Relaxed point defects in TaAgCu2Te4 (P-42m)

Each is one defect in a periodic cell, named by the atoms that it adds and removes. Nearby atoms may have rearranged, and its site needn't be the most stable one. Unless it was free, the lattice is the bulk crystal's, which may come from another functional.

One interstitial H atom (Ag6Cu12HTa6Te24, charge +1), loosely relaxed in HSE06:
49
Lattice="5.9345 -5.9345 6.28 5.9345 -5.9345 -6.28 5.9345 11.869 0" pbc="T T T"
Cu 8.926 0.02 -6.239
Te 7.44 -4.337 -4.841
Te 10.326 4.354 -4.796
Ag 5.928 -5.92 -3.156
Ag 5.983 0.021 -3.13
Ag 11.87 0.001 -3.146
Te 7.488 -7.482 -1.503
Te 10.328 -4.42 -1.485
Te 7.481 -1.572 -1.479
Te 13.411 -1.571 -1.506
Te 10.306 1.542 -1.5
Te 16.207 1.508 -1.523
Te 4.385 1.558 -1.509
Te 7.489 4.361 -1.5
Te 10.299 7.476 -1.489
Te 7.491 10.301 -1.489
H 11.237 -7.697 -0.847
Cu 11.833 -8.869 -0.054
Ta 11.859 -5.954 -0.006
Cu 8.889 -5.944 0.02
Cu 5.902 -2.957 -0.001
Cu 11.869 -2.984 -0.006
Cu 2.95 0.034 -0.018
Ta 5.927 0.001 -0.007
Cu 8.899 -0.012 -0.005
Ta 11.855 -0.014 -0.016
Cu 14.821 -0.045 0.009
Cu 11.874 2.943 -0.022
Cu 5.935 2.959 -0.007
Ta 5.935 5.913 -0.013
Cu 8.902 5.894 -0.004
Ta 11.862 5.932 -0.01
Cu 5.939 8.871 -0.005
Te 7.477 -4.369 1.477
Te 13.418 -4.383 1.474
Te 10.307 -1.575 1.477
Te 4.357 -1.529 1.488
Te 7.493 1.55 1.474
Te 13.412 1.531 1.477
Te 4.386 4.362 1.494
Te 10.333 4.361 1.479
Te 7.496 7.462 1.472
Te 10.307 -7.466 1.562
Ag 5.954 -5.95 3.124
Ag 5.967 -0.016 3.124
Ag 11.867 -0.026 3.13
Te 7.594 -1.53 4.78
Te 10.308 1.538 4.777
Ta 11.843 5.905 6.251

One interstitial H atom (Ag6Cu12HTa6Te24, atomic moments summing to 0.7 μB), loosely relaxed in HSE06:
49
Lattice="5.9345 -5.9345 6.28 5.9345 -5.9345 -6.28 5.9345 11.869 0" pbc="T T T"
Cu 8.914 0.008 -6.27
Te 7.419 -4.306 -4.849
Te 10.347 4.357 -4.789
Ag 5.957 -5.919 -3.154
Ag 5.973 0.016 -3.139
Ag 11.895 -0.014 -3.145
Te 7.502 -7.481 -1.483
Te 10.302 -4.43 -1.492
Te 7.482 -1.568 -1.473
Te 13.407 -1.609 -1.497
Te 1.572 -1.537 -1.474
Te 10.319 1.525 -1.502
Te 16.181 1.482 -1.532
Te 4.399 1.566 -1.499
Te 7.492 4.365 -1.499
Te 10.309 7.472 -1.491
H 11.034 -7.486 -0.944
Cu 11.757 -8.842 -0.119
Ta 11.836 -6.023 -0.036
Cu 5.898 -2.954 0.004
Cu 11.867 -3.035 0.001
Cu 14.825 -0.082 0.004
Ta 5.934 0.006 -0.003
Cu 8.906 -0.018 0.002
Ta 11.864 -0.037 -0.016
Cu 2.955 0.065 0.009
Cu 11.884 2.929 -0.026
Cu 5.945 2.964 0.001
Ta 5.95 5.925 -0.008
Cu 8.913 5.892 -0.003
Ta 11.868 5.929 -0.006
Cu 5.967 8.885 -0.002
Cu 8.896 -5.945 0.066
Te 7.462 -4.368 1.49
Te 13.441 -4.401 1.482
Te 10.319 -1.587 1.477
Te 4.363 -1.519 1.493
Te 13.427 1.51 1.467
Te 7.505 1.551 1.479
Te 10.337 4.344 1.472
Te 4.398 4.378 1.488
Te 7.516 7.467 1.479
Te 10.276 -7.486 1.618
Ag 5.994 -0.024 3.139
Ag 11.866 -0.022 3.129
Ag 11.876 5.907 3.128
Te 7.633 -1.561 4.752
Te 10.335 1.55 4.789
Ta 11.846 5.937 6.258

One interstitial H atom (Ag6Cu12HTa6Te24, charge -1), relaxed in HSE06:
49
Lattice="5.9345 -5.9345 6.28 5.9345 -5.9345 -6.28 5.9345 11.869 0" pbc="T T T"
Cu 8.881 -0.008 -6.257
Ta 11.848 5.918 -6.26
Te 7.452 -4.39 -4.771
Te 10.308 4.347 -4.77
Ag 11.855 -0.004 -3.128
Ag 11.849 5.918 -3.116
Ag 5.927 -0.016 -3.03
Te 7.484 -7.482 -1.453
Te 10.305 -4.395 -1.469
Te 7.51 -1.602 -1.485
Te 13.396 -1.575 -1.474
Te 10.294 1.536 -1.472
Te 16.22 1.533 -1.459
Te 4.318 1.595 -1.542
Te 7.474 4.36 -1.488
Te 10.305 7.481 -1.468
Te 7.468 10.305 -1.472
Cu 11.815 -8.903 0.043
Cu 8.883 -5.909 0.047
Ta 11.844 -5.945 0.031
Cu 11.854 -2.983 0.024
Cu 5.889 -2.88 0.012
Cu 2.937 0.004 0.015
Cu 8.819 0.007 0.015
Ta 11.844 -0.012 0.008
Cu 14.815 -0.045 0.028
Cu 11.855 2.946 0.006
Cu 5.932 2.956 0.008
Ta 5.918 5.911 0.002
Cu 8.892 5.897 -0.001
Ta 11.85 5.938 0.019
Cu 5.921 8.869 0.004
Ta 5.81 0.089 0.122
H 4.803 1.081 1.169
Te 10.291 -7.474 1.537
Te 7.442 -4.356 1.496
Te 13.398 -4.403 1.522
Te 4.3 -1.633 1.545
Te 10.287 -1.556 1.485
Te 13.409 1.535 1.499
Te 7.545 1.582 1.545
Te 4.372 4.37 1.497
Te 10.309 4.366 1.505
Te 7.482 7.46 1.488
Ag 11.852 -0.022 3.144
Ag 5.933 -0.036 3.17
Ag 11.859 5.935 3.158
Te 7.462 -1.582 4.837
Te 10.295 1.531 4.798
